Relaxed structures: Si0.3125Ge0.5625Sn0.125/Ge on Ge(110)

Each layer is strained to the substrate's lattice, and an alloy is one quasirandom cell.

A superlattice of the two layers (Ge100Si20Sn8), relaxed in r2SCAN:
128
Lattice="7.9903 0 0 0 11.3 0 0 0 32.1126" pbc="T T T"
Si 7.874 0.027 1.04
Ge 4.114 0.078 1.014
Ge 1.999 4.255 1.028
Si 5.988 4.262 1.012
Ge 7.961 5.627 1.008
Ge 4.023 5.663 1.021
Sn 1.986 9.893 1.052
Si 6.011 9.901 1.104
Si 4.023 1.523 2.902
Ge 7.955 1.407 2.993
Ge 1.986 2.812 3.004
Ge 5.999 2.875 2.977
Ge 7.96 7.034 3.014
Ge 4.022 7.102 3.022
Si 6.036 8.493 3.046
Si 1.957 8.362 3.089
Ge 4.011 5.574 4.93
Sn 4.025 11.208 4.866
Ge 7.943 0.038 5.042
Ge 1.923 4.261 5.002
Ge 6.054 4.256 4.993
Si 7.959 5.69 5.001
Ge 1.859 9.809 4.975
Si 6.123 9.79 5.028
Ge 7.932 7.036 7.023
Sn 4.05 7.085 7.022
Ge 1.887 8.468 6.984
Si 7.951 1.421 7.064
Sn 4.013 1.49 7.08
Ge 1.855 2.895 7.053
Ge 6.119 2.957 7.067
Si 6.108 8.592 7.068
Si 7.878 0.099 9.041
Ge 1.954 4.263 9.079
Si 6.034 4.265 9.085
Ge 4.028 5.591 9.137
Ge 7.956 5.678 9.081
Sn 1.949 9.904 9.133
Si 6.073 9.891 9.085
Ge 4.133 11.296 9.166
Ge 7.958 1.41 11.038
Si 4.039 1.503 11
Ge 1.992 2.794 11.037
Ge 6.01 2.872 11.041
Si 6.054 8.494 11.046
Ge 7.968 7.046 11.096
Ge 4.035 7.094 11.084
Si 1.965 8.357 11.168
Ge 1.942 4.26 13.026
Ge 4.011 5.589 13.01
Si 6.123 9.785 13.032
Sn 4.031 11.219 12.987
Ge 7.959 0.014 13.064
Ge 6.053 4.255 13.064
Si 7.978 5.677 13.063
Ge 1.88 9.802 13.061
Si 6.113 8.54 15.039
Si -0.001 1.409 15.07
Ge 1.858 2.911 15.082
Ge 6.129 2.9 15.107
Ge 7.964 7.034 15.083
Sn 4.025 7.087 15.112
Ge 1.889 8.525 15.126
Sn 3.991 1.484 15.208
Ge 7.987 0.064 17.088
Ge 1.942 4.242 17.137
Ge 1.95 9.891 17.144
Ge 6.045 9.866 17.066
Ge 6.043 4.23 17.16
Ge 3.999 5.566 17.206
Ge 7.98 5.701 17.156
Ge 4.002 11.208 17.239
Ge 7.988 1.398 19.141
Ge 1.992 2.803 19.125
Ge 5.998 2.8 19.143
Ge 3.995 7.049 19.145
Ge 1.989 8.468 19.135
Ge 6 8.47 19.102
Ge 3.997 1.383 19.178
Ge 7.989 7.069 19.167
Ge 2.005 4.221 21.129
Ge 5.985 4.224 21.136
Ge 7.989 5.625 21.139
Ge 2.005 9.873 21.137
Ge 5.983 9.875 21.122
Ge 0 11.275 21.133
Ge 3.995 5.65 21.152
Ge 3.993 11.297 21.179
Ge 7.988 1.399 23.133
Ge 1.996 2.816 23.139
Ge 5.992 2.817 23.14
Ge 7.988 7.043 23.136
Ge 1.995 8.457 23.129
Ge 5.993 8.462 23.133
Ge 3.996 1.407 23.165
Ge 3.995 7.049 23.152
Ge 1.993 4.229 25.143
Ge 5.994 4.225 25.143
Ge 3.995 5.639 25.148
Ge 7.988 5.643 25.142
Ge 1.995 9.876 25.119
Ge 5.993 9.873 25.145
Ge 0 11.29 25.141
Ge 3.993 11.286 25.146
Ge 0.004 1.398 27.148
Ge 3.99 1.401 27.136
Ge 1.995 2.822 27.149
Ge 5.994 2.802 27.134
Ge 0.003 7.058 27.139
Ge 3.989 7.055 27.143
Ge 1.995 8.478 27.117
Ge 5.992 8.466 27.159
Ge 5.998 4.226 29.118
Ge 4.006 5.632 29.131
Ge 7.979 5.643 29.133
Ge 1.994 9.884 29.115
Ge 3.997 11.297 29.13
Ge 7.985 0.003 29.166
Ge 1.992 4.225 29.161
Ge 5.992 9.885 29.167
Ge 2.003 8.403 31.048
Ge 4.024 1.426 31.107
Ge 4.025 7.047 31.121
Ge 7.964 7.054 31.13
Ge 7.955 1.411 31.185
Ge 1.995 2.804 31.167
Ge 5.989 2.877 31.153
Ge 5.992 8.519 31.212
